Relaxed structures: I-42d ZnSnSb2(100) on Imma Zn2SnO4(001) [spinel (100)]

1 cell of ZnSnSb2(100) on 2 of Zn2SnO4(001), with [010] along [100]; the film is strained by −1.1% and −4.8% in the plane and +3.2% along its normal. The learned potential PET-MAD placed the film on the substrate, for up to three pairs of terminations. DFT then relaxed up to 6 Å on each side of the interface, with the rest of the substrate held and the rest of the film rigid, and the same atoms of each slab alone.

The interface (96 O, 28 Sb, 38 Sn and 62 Zn atoms), relaxed in r2SCAN+rVV10:
224
Lattice="5.9844 0 0 0 12.4719 0 0 0 64" pbc="T T F"
O 1.336 4.676 7.712
O 4.644 4.676 7.709
O 1.336 10.912 7.712
O 4.644 10.912 7.709
O 1.316 1.557 7.775
O 4.663 1.557 7.774
O 1.316 7.793 7.775
O 4.663 7.793 7.774
Sn 5.982 3.121 7.921
Sn 5.983 6.23 7.921
Sn 5.982 9.357 7.921
Sn 5.983 12.466 7.921
Zn 2.992 4.674 8.889
Zn 2.992 10.91 8.889
O 5.979 0.104 9.928
Zn 1.52 1.557 9.921
Zn 4.455 1.558 9.916
O 5.981 3.012 9.928
O 5.979 6.34 9.928
Zn 1.52 7.793 9.921
Zn 4.455 7.794 9.916
O 5.981 9.248 9.928
O 2.989 0.082 10.042
O 2.988 3.032 10.043
O 2.989 6.318 10.042
O 2.988 9.268 10.043
Zn -0.001 4.676 10.954
Zn -0.001 10.912 10.954
Sn 2.992 -0.001 12.094
O 1.601 1.558 12.088
O 4.383 1.558 12.089
Sn 2.993 3.117 12.093
O 1.602 4.675 12.134
O 4.38 4.677 12.134
Sn 2.992 6.235 12.094
O 1.601 7.794 12.088
O 4.383 7.794 12.089
Sn 2.993 9.353 12.093
O 1.602 10.911 12.134
O 4.38 10.912 12.134
Zn 0 1.559 13.317
Zn 0 7.795 13.317
O 2.992 3.224 14.133
O 2.992 6.13 14.133
O 2.992 9.46 14.133
O 2.992 12.366 14.133
Zn 1.496 4.677 14.26
Zn 4.488 4.677 14.26
Zn 1.496 10.913 14.26
Zn 4.488 10.913 14.26
O 0 3.224 14.387
O 0 6.13 14.387
O 0 9.46 14.387
O 0 12.366 14.387
Zn 2.992 1.559 15.203
Zn 2.992 7.795 15.203
Sn 0 0 16.425
O 1.399 1.559 16.431
O 4.585 1.559 16.431
Sn 0 3.118 16.425
O 1.399 4.677 16.419
O 4.585 4.677 16.419
Sn 0 6.236 16.425
O 1.399 7.795 16.431
O 4.585 7.795 16.431
Sn 0 9.354 16.425
O 1.399 10.913 16.419
O 4.585 10.913 16.419
Zn 2.992 4.677 17.647
Zn 2.992 10.913 17.647
O 0 0.106 18.463
O 0 3.013 18.463
O 0 6.341 18.463
O 0 9.248 18.463
Zn 1.496 1.559 18.59
Zn 4.488 1.559 18.59
Zn 1.496 7.795 18.59
Zn 4.488 7.795 18.59
O 2.992 0.106 18.717
O 2.992 3.013 18.717
O 2.992 6.341 18.717
O 2.992 9.248 18.717
Zn 0 4.677 19.533
Zn 0 10.913 19.533
O 1.593 1.559 20.749
O 4.391 1.559 20.749
O 1.593 7.795 20.749
O 4.391 7.795 20.749
Sn 2.992 0 20.755
Sn 2.992 3.118 20.755
O 1.593 4.677 20.761
O 4.391 4.677 20.761
Sn 2.992 6.236 20.755
Sn 2.992 9.354 20.755
O 1.593 10.913 20.761
O 4.391 10.913 20.761
Zn 0 1.559 21.977
Zn 0 7.795 21.977
O 2.992 3.224 22.793
O 2.992 6.13 22.793
O 2.992 9.46 22.793
O 2.992 12.366 22.793
Zn 1.496 4.677 22.92
Zn 4.488 4.677 22.92
Zn 1.496 10.913 22.92
Zn 4.488 10.913 22.92
O 0 3.224 23.047
O 0 6.13 23.047
O 0 9.46 23.047
O 0 12.366 23.047
Zn 2.992 1.559 23.863
Zn 2.992 7.795 23.863
Sn 0 0 25.085
O 1.399 1.559 25.09
O 4.585 1.559 25.09
Sn 0 3.118 25.085
O 1.399 4.677 25.079
O 4.585 4.677 25.079
Sn 0 6.236 25.085
O 1.399 7.795 25.09
O 4.585 7.795 25.09
Sn 0 9.354 25.085
O 1.399 10.913 25.079
O 4.585 10.913 25.079
Zn 2.992 4.677 26.307
Zn 2.992 10.913 26.307
O 0.006 0.109 27.125
O 0.001 3 27.125
O 5.983 6.348 27.111
O 0.003 9.251 27.116
Zn 1.506 1.544 27.24
Zn 4.494 1.561 27.243
Zn 1.493 7.803 27.244
Zn 4.497 7.794 27.254
O 3.016 0.11 27.38
O 2.997 2.995 27.374
O 2.992 6.348 27.351
O 2.998 9.256 27.363
Zn 5.971 4.689 28.161
Zn 0.009 10.903 28.18
O 1.621 1.518 29.431
Sn 2.971 3.142 29.398
O 1.578 4.689 29.358
O 4.377 4.68 29.388
Sn 2.962 6.252 29.381
O 1.588 7.81 29.396
O 4.389 7.788 29.405
Sn 3.005 9.336 29.394
O 1.608 10.924 29.405
O 4.415 10.902 29.422
Sn 3.03 12.438 29.407
O 4.38 1.562 29.487
Zn 0.044 1.629 30.64
Zn 5.978 7.844 30.779
O 2.796 3.27 31.41
Zn 4.678 4.938 31.44
O 3.041 6.102 31.424
O 2.934 9.428 31.432
Zn 1.414 4.755 31.545
Zn 1.388 10.797 31.498
O 3.095 12.221 31.481
Zn 4.509 10.75 31.623
O 5.898 3.287 31.733
O 0.124 6.173 31.719
O 5.952 9.538 31.733
O 0.265 0.026 31.907
Zn 3.056 1.513 32.208
Zn 2.767 7.747 32.492
Sb 4.908 2.668 33.543
Sb 0.394 0.284 33.925
Zn 2.337 7.835 34.808
Sn 4.851 10.331 34.847
Sn 2.723 1.562 35.345
Zn 5.147 4.22 35.636
Sb 3.708 6.137 36.493
Sb 0.931 9.2 36.575
Sb 3.872 12.044 36.93
Sb 0.773 2.778 36.977
Sn 5.389 7.564 38.307
Zn 5.254 1.183 38.408
Sn 2.427 4.491 38.404
Zn 2.277 10.594 38.354
Sb 0.859 12.203 39.822
Sb 4.032 2.843 39.984
Sb 3.669 9.088 39.984
Sb 0.86 5.964 40.144
Sn 2.353 1.29 41.606
Zn 5.345 4.407 41.601
Zn 2.355 7.525 41.602
Sn 5.35 10.643 41.603
Sb 3.852 5.967 43.065
Sb 0.676 2.852 43.227
Sb 1.04 9.079 43.227
Sb 3.853 12.2 43.387
Zn 5.348 1.289 44.845
Sn 2.358 4.407 44.846
Sn 5.345 7.526 44.849
Zn 2.353 10.643 44.844
Sb 0.859 12.203 46.308
Sb 4.032 2.843 46.47
Sb 3.669 9.088 46.47
Sb 0.86 5.964 46.63
Sn 2.353 1.29 48.092
Zn 5.345 4.407 48.087
Zn 2.355 7.525 48.088
Sn 5.35 10.643 48.09
Sb 3.852 5.967 49.551
Sb 0.676 2.852 49.713
Sb 1.04 9.079 49.713
Sb 3.853 12.2 49.873
Zn 5.315 1.322 51.332
Zn 2.396 10.629 51.264
Sn 2.299 4.49 51.351
Sn 5.305 7.503 51.391
Sb 0.912 12.183 52.637
Sb 3.91 2.846 52.914
Sb 3.772 9.253 52.98
Sb 0.807 5.967 53.291
Zn 1.609 8.373 54.122
Sn 2.475 1.05 54.536
Zn 5.737 3.785 54.45
Sn 5.852 10.425 54.541
Sb 0.528 2.131 56.315
Sb 4.555 12.438 56.254

The strained slab of I-42d ZnSnSb2(100) alone (28 Sb, 14 Sn and 14 Zn atoms), relaxed in r2SCAN+rVV10:
56
Lattice="5.9844 0 0 0 12.4719 0 0 0 36" pbc="T T F"
Sb 4.244 2.15 6.55
Sb 0.193 12.454 6.605
Sn 2.275 1.076 8.321
Sn 4.904 10.426 8.296
Zn 4.98 3.801 8.428
Zn 3.147 8.391 8.722
Sb 3.963 6.003 9.553
Sb 0.845 2.868 9.942
Sb 0.995 9.273 9.862
Sb 3.851 12.186 10.195
Zn 5.418 1.329 11.502
Sn 2.469 4.516 11.492
Sn 5.454 7.527 11.465
Zn 2.358 10.647 11.58
Sb 0.91 12.222 12.97
Sb 4.083 2.862 13.132
Sb 3.72 9.107 13.132
Sb 0.911 5.982 13.292
Zn 5.396 4.426 14.75
Zn 2.406 7.544 14.75
Sn 2.404 1.309 14.754
Sn 5.401 10.662 14.752
Sb 3.902 5.986 16.213
Sb 0.727 2.871 16.375
Sb 1.09 9.098 16.375
Sb 3.904 12.219 16.535
Zn 5.398 1.308 17.993
Sn 2.409 4.426 17.995
Sn 5.396 7.545 17.997
Zn 2.404 10.662 17.993
Sb 0.91 12.222 19.456
Sb 4.083 2.862 19.618
Sb 3.72 9.107 19.618
Sb 0.911 5.982 19.778
Sn 2.404 1.309 21.241
Zn 5.396 4.426 21.236
Zn 2.406 7.544 21.236
Sn 5.401 10.662 21.238
Sb 3.902 5.986 22.699
Sb 0.727 2.871 22.861
Sb 1.09 9.098 22.861
Sb 3.904 12.219 23.021
Zn 2.447 10.648 24.412
Zn 5.366 1.341 24.481
Sn 2.35 4.509 24.499
Sn 5.356 7.521 24.54
Sb 0.963 12.201 25.785
Sb 3.961 2.865 26.062
Sb 3.823 9.271 26.128
Sb 0.858 5.986 26.439
Zn 1.66 8.392 27.27
Zn 5.788 3.804 27.599
Sn 2.526 1.069 27.684
Sn 5.903 10.444 27.689
Sb 4.606 12.457 29.403
Sb 0.579 2.15 29.463

The interface (96 O, 28 Sb, 38 Sn and 62 Zn atoms), relaxed in r2SCAN+rVV10:
224
Lattice="5.9844 0 0 0 12.4719 0 0 0 64" pbc="T T F"
Zn 2.978 4.676 7.302
Zn 2.978 10.912 7.302
O 5.98 0.123 7.551
O 5.983 2.992 7.552
O 5.98 6.359 7.551
O 5.983 9.228 7.552
O 2.989 0.202 7.741
Zn 1.309 1.557 7.694
Zn 4.669 1.558 7.687
O 2.989 2.913 7.739
O 2.989 6.438 7.741
Zn 1.309 7.793 7.694
Zn 4.669 7.794 7.687
O 2.989 9.149 7.739
Zn 5.981 4.676 8.417
Zn 5.981 10.912 8.417
Sn 2.992 3.098 9.85
O 1.63 4.675 9.777
O 4.353 4.677 9.78
Sn 2.992 9.334 9.85
O 1.63 10.911 9.777
O 4.353 10.913 9.78
Sn 2.992 0.018 9.851
O 1.607 1.558 9.853
O 4.376 1.558 9.854
Sn 2.992 6.254 9.851
O 1.607 7.794 9.853
O 4.376 7.794 9.854
Zn 0.001 1.558 11.051
Zn 0.001 7.794 11.051
O 2.992 3.232 11.883
O 2.992 6.123 11.883
O 2.992 9.468 11.883
O 2.992 12.359 11.883
Zn 1.496 4.677 11.978
Zn 4.488 4.677 11.978
Zn 1.496 10.913 11.978
Zn 4.488 10.913 11.978
O 0 3.224 12.104
O 0 6.13 12.104
O 0 9.46 12.104
O 0 12.366 12.104
Zn 2.992 1.559 12.921
Zn 2.992 7.795 12.921
Sn 0 0 14.143
O 1.399 1.559 14.148
O 4.585 1.559 14.148
Sn 0 3.118 14.143
O 1.399 4.677 14.137
O 4.585 4.677 14.137
Sn 0 6.236 14.143
O 1.399 7.795 14.148
O 4.585 7.795 14.148
Sn 0 9.354 14.143
O 1.399 10.913 14.137
O 4.585 10.913 14.137
Zn 2.992 4.677 15.364
Zn 2.992 10.913 15.364
O 0 0.106 16.18
O 0 3.013 16.18
O 0 6.341 16.18
O 0 9.248 16.18
Zn 1.496 1.559 16.307
Zn 4.488 1.559 16.307
Zn 1.496 7.795 16.307
Zn 4.488 7.795 16.307
O 2.992 0.106 16.434
O 2.992 3.013 16.434
O 2.992 6.341 16.434
O 2.992 9.248 16.434
Zn 0 4.677 17.25
Zn 0 10.913 17.25
Sn 2.992 0 18.472
O 1.593 1.559 18.467
O 4.391 1.559 18.467
Sn 2.992 3.118 18.472
O 1.593 4.677 18.478
O 4.391 4.677 18.478
Sn 2.992 6.236 18.472
O 1.593 7.795 18.467
O 4.391 7.795 18.467
Sn 2.992 9.354 18.472
O 1.593 10.913 18.478
O 4.391 10.913 18.478
Zn 0 1.559 19.694
Zn 0 7.795 19.694
O 2.992 3.224 20.51
O 2.992 6.13 20.51
O 2.992 9.46 20.51
O 2.992 12.366 20.51
Zn 1.496 4.677 20.637
Zn 4.488 4.677 20.637
Zn 1.496 10.913 20.637
Zn 4.488 10.913 20.637
O 0 3.224 20.764
O 0 6.13 20.764
O 0 9.46 20.764
O 0 12.366 20.764
Zn 2.992 1.559 21.58
Zn 2.992 7.795 21.58
Sn 0 0 22.802
O 1.399 1.559 22.808
O 4.585 1.559 22.808
Sn 0 3.118 22.802
O 1.399 4.677 22.796
O 4.585 4.677 22.796
Sn 0 6.236 22.802
O 1.399 7.795 22.808
O 4.585 7.795 22.808
Sn 0 9.354 22.802
O 1.399 10.913 22.796
O 4.585 10.913 22.796
Zn 2.992 4.677 24.024
Zn 2.992 10.913 24.024
O 0 0.106 24.84
O 0 3.013 24.84
O 0 6.341 24.84
O 0 9.248 24.84
Zn 1.496 1.559 24.967
Zn 4.488 1.559 24.967
Zn 1.496 7.795 24.967
Zn 4.488 7.795 24.967
O 2.992 0.106 25.094
O 2.992 3.013 25.094
O 2.992 6.341 25.094
O 2.992 9.248 25.094
Zn 0 4.677 25.91
Zn 0 10.913 25.91
O 1.609 1.56 27.097
O 4.373 1.556 27.093
Sn 2.997 3.123 27.134
O 1.598 4.681 27.149
O 4.388 4.683 27.148
Sn 2.994 6.238 27.129
O 1.601 7.788 27.114
O 4.388 7.788 27.115
Sn 2.994 9.352 27.126
O 1.6 10.914 27.133
O 4.381 10.917 27.13
Sn 2.989 12.468 27.121
Zn 5.981 1.538 28.237
Zn 0.006 7.753 28.32
O 2.989 3.206 29.183
O 2.994 6.151 29.179
O 2.996 9.461 29.163
O 2.985 12.385 29.171
O 5.958 3.208 29.271
Zn 1.507 4.692 29.296
Zn 4.462 4.721 29.318
O 5.977 9.467 29.287
Zn 1.519 10.912 29.291
Zn 4.46 10.912 29.288
O 5.974 12.375 29.321
O 0.01 6.123 29.451
Zn 2.962 1.546 30.285
Zn 3.02 7.822 30.296
Sn 5.932 3.045 31.248
Sn 0.008 9.339 31.288
Sn 5.968 12.444 31.326
O 1.351 4.529 31.433
O 1.383 7.843 31.422
O 1.317 1.534 31.513
O 4.601 1.52 31.527
O 4.663 4.621 31.49
Sn 0.022 6.245 31.497
O 4.64 7.817 31.498
O 1.319 10.912 31.468
O 4.658 10.895 31.477
Sb 2.659 4.052 33.517
Sb 0.757 6.145 34.244
Sn 1.457 1.934 35.349
Sn 4.637 4.832 35.622
Zn 1.647 8.001 35.828
Zn 5.646 12.453 35.853
Sb 0.426 10.068 36.805
Sb 3.477 0.783 37.021
Sb 3.401 6.792 37.213
Sb 0.438 3.597 37.394
Zn 1.923 5.265 38.73
Sn 5.003 8.477 38.73
Sn 2.002 11.517 38.688
Zn 4.868 2.114 38.779
Sb 3.428 3.702 40.19
Sb 0.253 0.587 40.352
Sb 0.616 6.814 40.352
Sb 3.429 9.935 40.512
Sn 1.935 2.142 41.971
Sn 4.922 5.261 41.974
Zn 1.93 8.378 41.969
Zn 4.924 11.496 41.97
Sb 0.436 9.938 43.433
Sb 3.608 0.578 43.595
Sb 3.245 6.823 43.595
Sb 0.437 3.699 43.755
Zn 4.922 2.142 45.213
Zn 1.932 5.26 45.213
Sn 4.927 8.378 45.215
Sn 1.929 11.497 45.217
Sb 3.428 3.702 46.676
Sb 0.253 0.587 46.838
Sb 0.616 6.814 46.838
Sb 3.429 9.935 46.998
Sn 1.935 2.142 48.458
Sn 4.922 5.261 48.46
Zn 1.93 8.378 48.456
Zn 4.924 11.496 48.456
Sb 0.436 9.938 49.919
Sb 3.608 0.578 50.081
Sb 3.245 6.823 50.081
Sb 0.437 3.699 50.241
Zn 4.965 2.128 51.632
Zn 1.899 5.293 51.7
Sn 4.868 8.461 51.719
Sn 1.889 11.474 51.759
Sb 3.48 3.682 53.005
Sb 0.357 0.752 53.348
Sb 0.494 6.817 53.282
Sb 3.376 9.938 53.659
Zn 4.178 12.344 54.49
Zn 2.322 7.756 54.819
Sn 2.436 1.924 54.909
Sn 5.044 5.021 54.904
Sb 1.139 3.937 56.623
Sb 3.097 6.102 56.683
